Relaxed point defects in Ag4HgGe2S7 (Cc)

Each is one defect in a periodic cell, named by the atoms that it adds and removes. Nearby atoms may have rearranged, and its site needn't be the most stable one. Unless it was free, the lattice is the bulk crystal's, which may come from another functional.

Ag in place of one S atom (Ag25Ge12Hg6S41, charge +1), relaxed in r2SCAN:
84
Lattice="-0.5418 0 10.571 8.8105 -10.2268 0.0219 8.8105 10.2268 0.0219" pbc="T T T"
Ag 8.709 -2.728 0.201
S 2.823 -2.349 0.289
S 11.767 1.152 0.262
S 11.573 -5.698 0.377
Ag 12.474 -1.282 0.566
Ag 3.758 2.186 0.613
Ag 12.58 5.564 0.788
S 6.729 -1.197 1.046
S 15.651 2.184 1.089
S 6.839 5.495 1.053
S 1.788 0.873 1.616
Hg 7.615 1.228 1.629
S 10.588 4.265 1.655
Hg 7.341 7.96 1.715
S 10.606 -2.486 1.801
Hg 7.528 -5.728 1.924
Ge 2.223 -1.234 2.065
Ge 11.206 2.207 2.094
Ge 11.13 -4.585 2.208
S 14.158 -0.915 2.543
S 5.493 2.42 2.476
S 5.484 -4.302 2.62
Ge 5.937 -2.136 2.89
Ge 14.814 1.184 2.901
Ge 6.016 4.555 2.893
S 9.568 1.083 3.169
S 9.383 7.992 3.228
S 9.498 -5.528 3.444
S 3.977 -1.198 3.643
Ag 9.918 -8.219 3.728
S 12.96 -4.552 3.666
S 12.95 2.307 3.651
Ag 9.722 5.446 3.681
Ag 9.595 -1.565 3.914
Ag 4.168 1.266 4.232
S 7.518 -8.758 4.48
S 7.42 4.76 4.589
Ag 4.622 -5.597 4.72
Ag 13.514 -2.198 4.719
S 7.212 -1.648 4.68
Ag 8.85 2.785 4.876
Ag 8.501 9.479 5.158
Ag 8.351 -3.921 5.324
S 11.428 -1.123 5.604
S 11.374 5.749 5.605
S 2.602 2.418 5.688
Ag 6.426 0.461 5.917
Ag 12.304 1.261 5.888
Ag 12.294 -5.379 5.964
Ag 3.473 -2.131 5.966
S 6.521 -5.556 6.378
S 15.396 -2.191 6.377
S 1.512 -0.846 6.887
S 10.342 2.548 6.885
Hg 7.231 -8.059 7.011
S 10.273 -4.223 6.968
Hg 7.13 5.62 7.207
Ge 2.051 1.207 7.441
Ge 10.827 4.63 7.401
Ge 10.981 -2.204 7.451
S 13.948 0.924 7.813
Ge 5.744 2.01 7.817
S 5.136 4.23 7.769
S 5.095 -2.499 7.865
Hg 7.363 -1.73 7.948
Ge 5.656 -4.677 8.22
Ge 14.56 -1.193 8.183
S 9.2 -7.957 8.545
S 9.216 5.615 8.598
S 9.493 -1.076 8.733
S 3.815 1.194 8.917
Ag 9.512 8.241 8.946
Ag 9.445 -5.33 9.022
S 12.738 -2.364 8.955
Ag 9.517 1.648 9.049
S 12.571 4.564 8.996
S 7.118 1.853 9.635
S 7.214 8.825 9.811
S 7.125 -4.839 9.871
Ag 13.291 2.254 9.938
Ag 4.237 -1.056 10.005
Ag 4.413 5.235 9.97
Ag 8.245 -9.424 10.429
Ag 8.222 4.001 10.45

Ag in place of one S atom (Ag25Ge12Hg6S41, charge -1), relaxed in r2SCAN:
84
Lattice="-0.5418 0 10.571 8.8105 -10.2268 0.0219 8.8105 10.2268 0.0219" pbc="T T T"
S 11.75 1.139 0.216
S 2.826 -2.343 0.273
S 11.685 -5.749 0.428
Ag 12.465 5.494 0.619
Ag 12.404 -1.29 0.717
Ag 3.738 2.127 0.856
S 6.708 -1.385 0.973
S 15.644 2.089 1.109
S 6.822 5.513 1.2
Hg 7.638 0.977 1.462
S 1.757 0.763 1.734
S 10.572 4.245 1.74
Hg 7.487 -5.694 1.843
S 10.521 -2.59 1.777
Hg 7.353 8.011 1.87
Ge 2.281 -1.342 2.129
Ge 11.184 2.157 2.057
Ge 11.092 -4.661 2.225
S 5.353 -4.475 2.461
S 14.115 -0.964 2.626
S 5.557 2.317 2.679
Ge 5.977 -2.355 2.825
Ge 14.795 1.147 2.935
Ge 5.984 4.499 2.981
S 9.557 1.019 3.089
S 9.417 7.874 3.286
S 9.481 -5.733 3.36
S 12.916 2.266 3.646
S 12.911 -4.611 3.732
S 4.009 -1.401 3.672
Ag 9.635 5.285 3.839
Ag 9.85 -8.376 3.89
Ag 9.561 -1.668 3.929
Ag 3.972 1.036 4.265
S 7.423 -8.817 4.577
S 7.21 -2.144 4.601
Ag 4.639 -5.575 4.687
Ag 13.437 -2.274 4.837
S 7.338 4.582 4.757
Ag 8.986 2.567 5
Ag 8.562 9.475 5.166
Ag 8.486 -4.211 5.254
Ag 6.229 2.206 5.497
S 11.352 -1.128 5.63
S 11.385 5.737 5.623
S 2.62 2.424 5.774
Ag 12.242 1.238 5.887
Ag 12.407 -5.367 6.083
Ag 3.622 -2.259 6.242
Hg 7.92 0.182 6.32
S 6.504 -5.57 6.364
S 15.381 -2.186 6.42
S 1.587 -0.849 6.883
S 10.326 -4.247 6.987
S 10.408 2.554 7.065
Hg 7.177 -7.889 7.175
Ge 10.782 -2.152 7.502
Ge 2.065 1.199 7.53
Ge 10.918 4.647 7.458
Hg 7.107 5.676 7.454
S 5.517 -2.363 7.809
S 13.95 0.934 7.807
Ge 5.565 2.301 7.97
S 5.002 4.56 8.106
Ge 5.761 -4.485 8.192
Ge 14.519 -1.178 8.212
S 9.199 -8.004 8.636
S 9.111 -1.23 8.558
S 9.307 5.698 8.622
S 12.614 -2.171 8.994
Ag 9.355 1.321 9.037
S 12.689 4.607 8.959
Ag 9.494 8.393 8.982
Ag 9.559 -5.322 9.065
S 3.754 1.209 9.068
Ag 4.302 -1.289 9.743
S 7.069 2.098 9.74
S 7.19 -4.985 9.835
Ag 13.286 2.258 9.946
S 7.153 8.721 9.854
Ag 13.106 -4.38 10.252
Ag 8.251 -2.743 10.428
Ag 8.26 -9.545 10.484
Ag 8.303 4.14 10.46

Ag in place of one S atom (Ag25Ge12Hg6S41, charge -3), relaxed in r2SCAN:
84
Lattice="-0.5418 0 10.571 8.8105 -10.2268 0.0219 8.8105 10.2268 0.0219" pbc="T T T"
S 2.762 -2.363 0.236
S 11.769 1.15 0.164
Ag 12.465 5.511 0.601
Ag 12.36 -1.295 0.725
S 11.823 -5.753 0.776
S 6.67 -1.573 0.886
Ag 3.941 2.019 1.034
S 15.685 2.161 1.081
S 7.074 5.429 1.081
Hg 7.663 0.701 1.522
S 10.432 -2.553 1.737
S 1.793 0.767 1.704
S 10.587 4.229 1.705
Hg 7.597 -5.576 1.759
Hg 7.15 7.77 1.792
Ge 11.218 2.153 2.016
Ge 2.22 -1.364 2.105
S 5.365 -4.552 2.436
Ge 11.125 -4.506 2.499
S 14.146 -0.905 2.597
Ge 5.912 -2.416 2.793
S 5.788 1.888 2.773
Ge 5.698 4.415 2.838
Ge 14.869 1.188 2.891
S 9.649 1.007 3.088
S 9.333 7.932 3.249
S 9.415 -5.653 3.437
S 12.961 2.253 3.607
S 3.929 -1.549 3.652
Ag 9.598 5.356 3.749
Ag 9.852 -8.336 3.832
Ag 9.535 -1.659 3.917
S 12.645 -4.147 4.057
Ag 4.028 0.897 4.267
S 7.449 -8.774 4.568
S 7.149 -2.104 4.555
S 7.369 4.538 4.678
Ag 13.415 4.594 4.678
Ag 13.329 -1.777 4.886
Ag 9.003 2.623 4.928
Ag 8.569 9.495 5.139
Ag 8.446 -4.128 5.347
Ag 6.229 2.203 5.45
S 11.396 5.768 5.572
S 2.667 2.345 5.719
S 11.13 -0.986 5.774
Ag 12.382 1.246 5.857
Ag 12.319 -5.473 6.149
S 6.463 -5.582 6.338
Hg 7.969 0.209 6.322
Ag 3.565 -2.257 6.375
S 15.332 -2.093 6.387
S 1.545 -0.84 6.925
S 10.467 2.556 7
Hg 7.049 5.584 6.978
S 10.245 -4.232 7.128
Hg 7.234 -7.851 7.223
Ge 10.873 4.673 7.389
Ge 2.103 1.204 7.53
Ge 10.737 -2.137 7.618
S 5.54 -2.372 7.834
S 13.974 0.99 7.814
Ge 5.629 2.323 7.967
S 5.028 4.553 8.122
Ge 5.742 -4.508 8.178
Ge 14.527 -1.142 8.221
S 9.177 5.644 8.464
S 9.286 -7.908 8.621
S 9.12 -1.228 8.752
Ag 9.334 1.372 8.95
S 12.644 4.628 8.927
Ag 9.381 8.231 8.94
S 12.651 -2.198 9.018
S 3.776 1.241 9.078
Ag 9.897 -5.232 9.367
S 7.244 -5.149 9.715
Ag 4.221 -1.245 9.719
S 7.047 2.028 9.787
S 15.951 -1.338 9.892
Ag 13.295 2.314 9.964
Ag 13.22 -4.468 10.341
Ag 8.377 4.067 10.346
Ag 8.203 -2.927 10.44
Ag 8.313 -9.421 10.451

Ag in place of one S atom (Ag25Ge12Hg6S41, charge -2, atomic moments summing to 0.7 μB), relaxed in r2SCAN:
84
Lattice="-0.5418 0 10.571 8.8105 -10.2268 0.0219 8.8105 10.2268 0.0219" pbc="T T T"
S 11.769 1.137 0.188
S 2.789 -2.344 0.265
S 11.737 -5.748 0.594
Ag 12.454 5.514 0.616
Ag 12.394 -1.305 0.72
S 6.678 -1.484 0.932
Ag 3.828 2.094 0.966
S 15.656 2.135 1.093
S 6.946 5.503 1.115
Hg 7.606 0.849 1.482
S 1.767 0.769 1.73
S 10.574 4.232 1.718
Hg 7.513 -5.635 1.84
S 10.47 -2.561 1.752
Hg 7.315 7.909 1.792
Ge 11.194 2.148 2.03
Ge 2.253 -1.346 2.132
Ge 11.096 -4.582 2.356
S 5.337 -4.506 2.464
S 14.149 -0.947 2.598
S 5.663 2.087 2.745
Ge 5.938 -2.379 2.818
Ge 14.823 1.159 2.902
Ge 5.918 4.468 2.935
S 9.59 1 3.065
S 9.383 7.904 3.282
S 9.442 -5.691 3.404
S 12.93 2.256 3.618
S 3.968 -1.469 3.677
S 12.797 -4.415 3.847
Ag 9.656 5.309 3.806
Ag 9.839 -8.355 3.872
Ag 9.543 -1.662 3.916
Ag 3.971 0.977 4.278
S 7.42 -8.789 4.567
S 7.179 -2.121 4.584
Ag 4.618 -5.626 4.682
S 7.401 4.558 4.749
Ag 13.392 -2.082 4.835
Ag 9.006 2.558 4.964
Ag 8.54 9.488 5.152
Ag 8.454 -4.171 5.311
Ag 6.231 2.172 5.463
S 11.409 5.769 5.616
S 11.263 -1.074 5.679
S 2.626 2.406 5.754
Ag 12.299 1.249 5.859
Ag 12.373 -5.393 6.109
Hg 7.97 0.186 6.33
S 6.484 -5.574 6.361
Ag 3.587 -2.245 6.368
S 15.36 -2.151 6.393
S 1.561 -0.828 6.89
S 10.292 -4.239 7.046
S 10.445 2.561 7.041
Hg 7.19 -7.878 7.203
Hg 7.113 5.601 7.196
Ge 10.904 4.667 7.434
Ge 10.771 -2.145 7.546
Ge 2.074 1.215 7.531
S 5.551 -2.36 7.836
S 13.95 0.951 7.796
Ge 5.589 2.296 7.958
S 5.025 4.543 8.096
Ge 5.761 -4.492 8.196
Ge 14.527 -1.168 8.204
S 9.229 -7.949 8.629
S 9.13 -1.227 8.646
S 9.245 5.668 8.559
Ag 9.459 8.306 8.942
S 12.639 -2.194 8.997
Ag 9.354 1.362 9.009
S 12.671 4.627 8.954
S 3.753 1.237 9.076
Ag 9.688 -5.27 9.211
Ag 4.251 -1.255 9.73
S 7.208 -5.072 9.799
S 7.055 2.05 9.75
S 7.167 8.832 9.841
Ag 13.292 2.283 9.935
Ag 13.151 -4.448 10.275
Ag 8.225 -2.828 10.424
Ag 8.298 4.108 10.43
Ag 8.28 -9.449 10.481

Ag in place of one Hg atom (Ag25Ge12Hg5S42, charge -1), relaxed in r2SCAN:
84
Lattice="-0.5418 0 10.571 8.8105 -10.2268 0.0219 8.8105 10.2268 0.0219" pbc="T T T"
S 11.666 -5.726 0.334
S 2.862 -2.313 0.301
S 11.673 1.106 0.322
Ag 12.516 -1.28 0.649
Ag 3.768 2.121 0.642
Ag 12.54 5.527 0.651
S 6.814 -1.229 1.087
S 15.632 2.147 1.097
S 6.802 5.546 1.085
S 1.794 0.852 1.642
S 10.583 -2.554 1.676
S 10.605 4.257 1.665
Hg 7.436 -5.667 1.87
Ag 7.47 1.144 1.867
Hg 7.431 7.915 1.891
Ge 11.126 -4.625 2.147
Ge 2.323 -1.224 2.122
Ge 11.092 2.163 2.16
S 5.419 2.446 2.538
S 5.374 -4.361 2.556
S 14.193 -0.95 2.569
Ge 6.002 -2.228 2.863
Ge 14.794 1.174 2.92
Ge 5.958 4.536 2.9
S 9.502 -5.68 3.292
S 9.502 1.16 3.297
S 9.507 7.964 3.301
S 4.098 -1.162 3.645
S 12.904 -4.531 3.664
Ag 9.728 -1.439 3.73
S 12.924 2.266 3.662
Ag 9.762 -8.348 3.759
Ag 9.749 5.279 3.752
S 7.423 -8.787 4.564
S 7.413 -2.002 4.565
S 7.404 4.874 4.559
Ag 4.631 -5.638 4.717
Ag 13.437 -2.212 4.742
Ag 4.645 1.206 4.659
Ag 8.533 2.675 5.13
Ag 8.539 -4.16 5.166
Ag 8.534 9.488 5.17
S 11.381 -1.09 5.619
S 2.59 2.309 5.59
S 11.384 5.715 5.622
Ag 12.272 -5.533 5.915
Ag 3.462 -2.131 5.908
Ag 12.252 1.299 5.921
S 6.541 1.272 6.324
S 6.538 -5.555 6.363
S 15.349 -2.142 6.383
S 1.515 -0.863 6.943
S 10.329 -4.271 6.965
S 10.308 2.544 6.977
Hg 7.184 -1.109 7.126
Hg 7.186 5.667 7.142
Hg 7.179 -7.954 7.155
Ge 10.847 -2.189 7.431
Ge 2.054 1.217 7.407
Ge 10.842 4.619 7.437
S 5.114 -2.443 7.834
S 5.109 4.367 7.821
S 13.915 0.958 7.852
Ge 5.711 -4.563 8.18
Ge 14.517 -1.164 8.202
Ge 5.73 2.242 8.161
S 9.234 -7.969 8.586
S 9.222 -1.161 8.592
S 9.221 5.654 8.603
S 3.824 1.156 8.917
S 12.64 4.564 8.95
S 12.636 -2.26 8.955
Ag 9.483 -5.296 9.058
Ag 9.419 1.537 9.08
Ag 9.468 8.33 9.054
S 7.144 -4.85 9.844
S 7.073 1.935 9.867
S 7.128 8.785 9.854
Ag 4.381 -1.161 10.021
Ag 13.179 2.239 10.027
Ag 4.367 5.626 9.995
Ag 8.256 -9.499 10.455
Ag 8.185 -2.635 10.499
Ag 8.223 4.085 10.48

Hg in place of one S atom (Ag24Ge12Hg7S41, charge +2), relaxed in r2SCAN:
84
Lattice="-0.5418 0 10.571 8.8105 -10.2268 0.0219 8.8105 10.2268 0.0219" pbc="T T T"
S 2.859 -2.366 0.293
S 11.687 1.106 0.264
S 11.649 -5.766 0.391
Ag 12.515 -1.273 0.679
Ag 3.713 2.097 0.737
Ag 12.528 5.489 0.688
S 6.762 -1.337 1.023
S 15.66 2.105 1.098
S 6.83 5.56 1.128
S 10.594 -2.58 1.677
S 1.766 0.799 1.651
S 10.581 4.247 1.723
Hg 7.629 0.92 1.765
Hg 7.406 8.042 1.837
Hg 7.461 -5.746 1.878
Ge 2.277 -1.295 2.1
Ge 11.201 2.177 2.106
Ge 11.092 -4.659 2.191
S 5.564 2.375 2.493
S 5.406 -4.388 2.584
S 14.161 -0.956 2.601
Ge 5.966 -2.265 2.894
Ge 14.821 1.153 2.93
Ge 6.005 4.541 2.907
S 9.613 1.046 3.238
S 9.439 7.95 3.293
S 9.457 -5.62 3.394
S 12.951 2.276 3.649
S 12.912 -4.647 3.686
S 4.031 -1.252 3.654
Ag 9.648 5.421 3.727
Ag 9.886 -8.284 3.764
Ag 9.807 -1.679 3.832
Ag 4.083 1.229 4.147
S 7.498 -8.783 4.527
S 7.381 -1.735 4.539
Ag 4.633 -5.627 4.743
Ag 13.425 -2.322 4.729
S 7.331 4.71 4.695
Ag 8.926 2.821 4.828
Ag 8.479 -3.966 5.221
Ag 8.517 9.479 5.194
S 11.436 -1.089 5.629
S 11.344 5.663 5.602
S 2.626 2.434 5.691
Hg 6.299 2.085 5.793
Ag 3.424 -2.222 5.938
Ag 12.294 1.306 5.914
Ag 12.344 -5.394 6.057
S 6.541 -5.544 6.36
S 15.346 -2.146 6.356
S 1.545 -0.845 6.907
S 10.287 2.516 6.929
S 10.29 -4.223 6.989
Hg 7.232 -7.961 7.062
Hg 7.374 -1.864 7.248
Ge 2.04 1.222 7.431
Ge 10.834 4.587 7.433
Hg 7.178 5.841 7.376
Ge 10.904 -2.162 7.454
S 5.076 -2.534 7.826
S 13.962 0.969 7.821
S 5.047 4.572 8.047
Ge 5.657 -4.681 8.211
Ge 14.548 -1.141 8.185
Ge 5.597 2.425 8.27
S 9.221 -7.969 8.583
S 9.249 -1.111 8.587
S 9.275 5.632 8.663
S 12.655 -2.204 8.963
S 3.822 1.176 8.955
S 12.6 4.477 8.977
Ag 9.523 8.351 9.017
Ag 9.485 -5.316 9.075
Ag 9.444 1.558 9.052
S 7.109 1.978 9.797
S 7.173 8.742 9.815
S 7.121 -4.896 9.86
Ag 4.31 -1.164 9.949
Ag 13.257 2.152 10.01
Ag 13.075 -4.402 10.24
Ag 8.25 -9.51 10.42
Ag 8.255 -2.728 10.471
Ag 8.247 4.107 10.516

Hg in place of one S atom (Ag24Ge12Hg7S41, charge -2), relaxed in r2SCAN:
84
Lattice="-0.5418 0 10.571 8.8105 -10.2268 0.0219 8.8105 10.2268 0.0219" pbc="T T T"
S 11.588 -5.596 0.337
S 2.892 -2.32 0.254
S 11.667 1.137 0.258
Ag 12.527 5.509 0.488
Ag 3.675 2.306 0.581
Ag 12.359 -1.297 0.653
S 6.809 -1.297 1.034
S 15.659 2.102 1.138
S 6.836 5.615 1.103
Hg 7.661 1.168 1.516
S 1.834 0.839 1.665
S 10.461 -2.522 1.82
S 10.69 4.29 1.77
Hg 7.361 8.029 1.823
Hg 7.483 -5.672 1.898
Ge 2.333 -1.264 2.076
Ge 11.199 2.176 2.112
Ge 11.073 -4.582 2.204
S 5.358 -4.409 2.42
S 5.454 2.501 2.388
S 14.117 -0.957 2.598
Ge 6.017 -2.306 2.841
Ge 14.807 1.134 2.945
Ge 5.987 4.587 2.889
S 9.538 1.138 3.202
S 9.454 8.005 3.241
S 9.505 -5.723 3.347
S 12.908 -4.522 3.649
S 4.059 -1.281 3.625
S 12.943 2.237 3.698
Ag 9.633 5.471 3.711
Ag 9.95 -8.38 3.85
Ag 9.522 -1.559 3.976
Ag 4.182 1.232 4.192
S 7.506 -8.812 4.523
Ag 4.724 -5.599 4.623
S 7.33 4.897 4.617
S 7.207 -2.161 4.656
Ag 13.467 -2.24 4.84
Ag 8.789 2.904 4.929
Hg 6.812 0.917 5.206
Ag 8.535 9.458 5.216
Ag 8.49 -4.231 5.253
S 11.4 5.577 5.556
S 11.362 -1.141 5.652
S 2.681 2.427 5.727
Ag 3.505 -2.293 5.941
Ag 12.414 -5.34 5.954
Ag 12.194 1.238 5.957
S 6.524 -5.677 6.364
S 6.62 8.012 6.373
S 1.611 -0.838 6.863
S 10.343 -4.269 6.962
S 10.204 2.471 6.957
Hg 7.252 -8.042 7.104
Ge 10.861 4.523 7.397
Ge 10.874 -2.204 7.523
Ge 2.142 1.207 7.486
Hg 7.119 5.557 7.47
S 5.082 -2.673 7.846
Hg 6.893 -0.492 7.782
S 13.973 0.906 7.79
Ge 5.767 2.213 7.904
S 4.991 4.529 7.962
Ge 5.625 -4.732 8.183
Ge 14.593 -1.203 8.176
S 9.345 5.738 8.531
S 9.252 -7.994 8.58
S 9.412 -1.303 8.853
S 12.597 4.296 8.932
Ag 9.427 -5.305 8.987
S 12.732 -2.215 8.982
S 3.814 1.186 9.013
Ag 9.258 1.283 9.006
Ag 9.557 8.399 8.976
S 7.092 -5.053 9.84
Ag 4.434 -1.204 9.84
S 7.233 8.803 9.829
S 7.134 2.331 9.858
Ag 13.308 1.996 10.013
Ag 13.154 -4.516 10.142
Ag 8.298 -9.457 10.473
Ag 8.149 -2.834 10.455
Ag 8.432 4.362 10.509

Hg in place of one S atom (Ag24Ge12Hg7S41, charge -4), relaxed in r2SCAN:
84
Lattice="-0.5418 0 10.571 8.8105 -10.2268 0.0219 8.8105 10.2268 0.0219" pbc="T T T"
Ag 8.691 4.254 0.021
S 2.787 -2.24 0.2
S 11.623 1.052 0.243
S 11.552 -5.5 0.422
Ag 3.352 2.322 0.395
Ag 12.513 5.668 0.561
Ag 12.424 -1.342 0.754
S 6.786 -1.32 1.005
S 15.637 2.048 1.125
S 6.762 5.356 1.327
S 10.683 4.24 1.646
S 1.676 0.864 1.681
Hg 7.458 1.274 1.72
Hg 7.405 -5.717 1.831
S 10.391 -2.468 1.802
Ge 2.308 -1.206 2.065
Ge 11.179 2.141 2.067
S 5.209 2.247 2.085
Hg 7.403 7.581 2.111
Ge 10.995 -4.513 2.325
S 5.316 -4.442 2.484
S 14.21 -1.051 2.617
Ge 5.997 -2.319 2.793
Ge 14.831 1.056 2.934
S 9.507 1.187 3.216
S 9.582 7.976 3.315
S 9.363 -5.684 3.355
Ge 5.98 4.248 3.373
S 4.047 -1.33 3.606
S 12.728 -4.537 3.749
S 12.934 2.159 3.66
Ag 10.446 5.498 3.727
Ag 9.898 -8.284 3.879
Ag 9.537 -1.483 3.963
Ag 4.068 1.227 4.04
S 7.481 -8.852 4.55
S 7.198 -2.078 4.592
S 8.019 5.393 4.65
Ag 13.401 4.484 4.669
Ag 13.337 -2.293 4.829
Ag 9.06 3.135 4.809
Hg 6.575 1.922 5.247
Ag 8.452 9.365 5.238
Ag 8.45 -4.131 5.261
S 11.298 -1.064 5.708
S 2.705 2.38 5.733
S 11.651 5.807 5.895
Ag 12.311 1.26 5.984
Ag 12.494 -5.392 6.137
Ag 3.744 -2.001 6.15
S 6.497 -5.645 6.365
S 15.304 -2.163 6.397
S 10.329 -4.256 6.939
S 1.572 -0.898 6.883
S 10.348 2.559 6.936
Hg 7.123 5.302 6.893
Hg 7.171 -0.304 7.024
Hg 7.229 -7.979 7.133
Ge 10.817 -2.187 7.544
Ge 2.118 1.146 7.471
Ge 10.854 4.615 7.556
S 5.47 -2.514 7.903
S 13.974 0.947 7.872
Ge 5.715 2.285 8.014
S 5.126 4.591 8.142
Ge 5.66 -4.662 8.205
Ge 14.543 -1.202 8.21
S 9.265 -8.006 8.577
S 9.2 5.604 8.638
S 9.274 -1.345 8.814
Ag 9.321 1.198 8.773
Ag 9.323 8.23 8.898
Ag 9.496 -5.195 9.029
S 12.654 -2.211 9.007
S 3.769 1.111 9.002
S 12.639 4.415 9.045
S 7.136 -5.133 9.824
Ag 4.381 -1.285 9.835
S 7.2 2.066 9.807
S 7.079 8.74 9.914
Ag 13.215 2.058 10.057
Ag 13.188 -4.439 10.324
Ag 8.269 -9.573 10.357
Ag 8.085 -2.858 10.495

Hg in place of one S atom (Ag24Ge12Hg7S41, charge +1, atomic moments summing to 0.7 μB), relaxed in r2SCAN:
84
Lattice="-0.5418 0 10.571 8.8105 -10.2268 0.0219 8.8105 10.2268 0.0219" pbc="T T T"
S 2.839 -2.35 0.3
S 11.689 1.122 0.259
S 11.636 -5.725 0.36
Ag 12.524 -1.25 0.689
Ag 3.658 2.134 0.712
Ag 12.54 5.509 0.673
S 6.764 -1.282 1.05
S 15.649 2.125 1.092
S 6.815 5.551 1.11
S 10.587 -2.553 1.668
S 1.747 0.816 1.688
S 10.595 4.265 1.704
Hg 7.57 1.086 1.766
Hg 7.488 -5.743 1.886
Hg 7.388 7.965 1.864
Ge 2.259 -1.28 2.112
Ge 11.18 2.188 2.1
Ge 11.106 -4.628 2.172
S 5.473 2.424 2.481
S 5.408 -4.406 2.561
S 14.174 -0.943 2.612
Ge 5.957 -2.278 2.864
Ge 14.825 1.168 2.927
Ge 5.995 4.552 2.923
S 9.585 1.074 3.232
S 9.441 7.949 3.309
S 9.491 -5.628 3.377
S 12.943 2.277 3.642
S 12.907 -4.586 3.672
S 4.034 -1.271 3.654
Ag 9.66 5.38 3.732
Ag 9.947 -8.302 3.85
Ag 9.831 -1.608 3.816
Ag 4.19 1.179 4.241
S 7.506 -8.746 4.518
S 7.407 -1.825 4.505
Ag 4.649 -5.639 4.739
S 7.357 4.775 4.656
Ag 13.445 -2.295 4.764
Ag 8.836 2.8 4.907
Ag 8.512 -3.999 5.201
Ag 8.514 9.505 5.177
S 11.436 -1.071 5.64
S 11.366 5.664 5.593
S 2.697 2.409 5.734
Hg 6.65 1.206 5.849
Ag 12.282 1.338 5.915
Ag 12.314 -5.355 6.009
Ag 3.4 -2.205 5.96
S 6.548 -5.539 6.368
S 15.368 -2.148 6.381
S 1.517 -0.835 6.921
S 10.285 -4.21 6.992
S 10.286 2.525 6.96
Hg 7.224 -7.977 7.063
Hg 7.353 -1.765 7.19
Hg 7.13 5.722 7.314
Ge 10.824 4.607 7.428
Ge 10.899 -2.15 7.461
Ge 2.053 1.221 7.472
S 5.078 -2.5 7.833
S 13.951 0.97 7.819
S 5.037 4.502 7.964
Ge 5.664 -4.645 8.203
Ge 14.546 -1.144 8.189
Ge 5.626 2.311 8.162
S 9.204 -7.957 8.586
S 9.234 -1.095 8.583
S 9.253 5.677 8.613
S 12.648 -2.206 8.973
S 3.77 1.169 9.018
S 12.602 4.51 8.964
Ag 9.481 8.367 9.035
Ag 9.458 -5.304 9.064
Ag 9.384 1.589 9.083
S 7.142 8.777 9.848
S 7.113 -4.849 9.864
S 7.076 2.029 9.858
Ag 4.31 -1.153 9.975
Ag 13.25 2.181 9.994
Ag 13.12 -4.486 10.141
Ag 8.257 -9.495 10.44
Ag 8.227 -2.668 10.478
Ag 8.262 4.159 10.478

Hg in place of one S atom (Ag24Ge12Hg7S41, charge -1, atomic moments summing to 0.7 μB), relaxed in r2SCAN:
84
Lattice="-0.5418 0 10.571 8.8105 -10.2268 0.0219 8.8105 10.2268 0.0219" pbc="T T T"
S 11.628 -5.63 0.331
S 2.809 -2.358 0.283
S 11.726 1.149 0.255
Ag 12.523 5.489 0.538
Ag 12.413 -1.279 0.653
Ag 3.632 2.249 0.671
S 6.769 -1.285 1.037
S 15.665 2.123 1.108
S 6.838 5.565 1.09
Hg 7.637 1.148 1.649
S 1.772 0.812 1.685
S 10.633 4.268 1.706
S 10.523 -2.522 1.796
Hg 7.355 7.974 1.839
Hg 7.488 -5.699 1.926
Ge 2.286 -1.286 2.105
Ge 11.204 2.185 2.101
Ge 11.111 -4.594 2.182
S 5.356 -4.441 2.432
S 5.452 2.462 2.436
S 14.137 -0.941 2.598
Ge 5.998 -2.332 2.826
Ge 14.817 1.157 2.921
Ge 6 4.565 2.899
S 9.591 1.099 3.22
S 9.542 -5.726 3.332
S 9.424 7.984 3.29
S 4.049 -1.307 3.627
S 12.927 -4.537 3.658
S 12.955 2.276 3.666
Ag 9.694 5.458 3.689
Ag 9.962 -8.392 3.886
Ag 9.557 -1.624 3.951
Ag 4.157 1.184 4.209
S 7.493 -8.768 4.521
S 7.228 -2.163 4.617
S 7.379 4.855 4.606
Ag 4.698 -5.581 4.661
Ag 13.44 -2.23 4.812
Ag 8.851 2.886 4.909
Ag 8.52 -4.229 5.198
Hg 6.811 0.961 5.241
Ag 8.5 9.493 5.212
S 11.349 -1.115 5.645
S 11.4 5.655 5.57
S 2.694 2.4 5.759
Ag 12.259 1.259 5.907
Ag 12.369 -5.34 5.976
Ag 3.503 -2.228 5.984
S 6.538 -5.598 6.356
S 15.392 -2.204 6.394
S 1.557 -0.851 6.885
S 10.289 2.511 6.936
S 10.317 -4.252 6.975
Hg 7.2 -7.991 7.09
Ge 10.872 4.582 7.397
Hg 7.127 5.577 7.381
Ge 10.864 -2.188 7.5
Hg 7.166 -0.718 7.498
Ge 2.089 1.189 7.507
S 13.946 0.923 7.804
S 5.148 -2.495 7.86
S 5.04 4.432 7.922
Ge 5.697 2.126 7.963
Ge 5.703 -4.601 8.174
Ge 14.554 -1.191 8.179
S 9.207 -7.982 8.575
S 9.31 5.692 8.566
S 9.373 -1.219 8.824
S 12.646 4.461 8.907
Ag 9.439 -5.312 9.024
S 12.686 -2.242 8.978
Ag 9.37 1.465 9.025
Ag 9.494 8.37 8.985
S 3.749 1.161 9.057
S 7.171 8.788 9.838
S 7.114 -4.947 9.854
Ag 4.315 -1.197 9.933
S 7.108 2.094 9.852
Ag 13.292 2.174 9.981
Ag 4.376 5.645 10.047
Ag 8.276 -9.481 10.444
Ag 8.323 4.192 10.45
Ag 8.185 -2.768 10.532
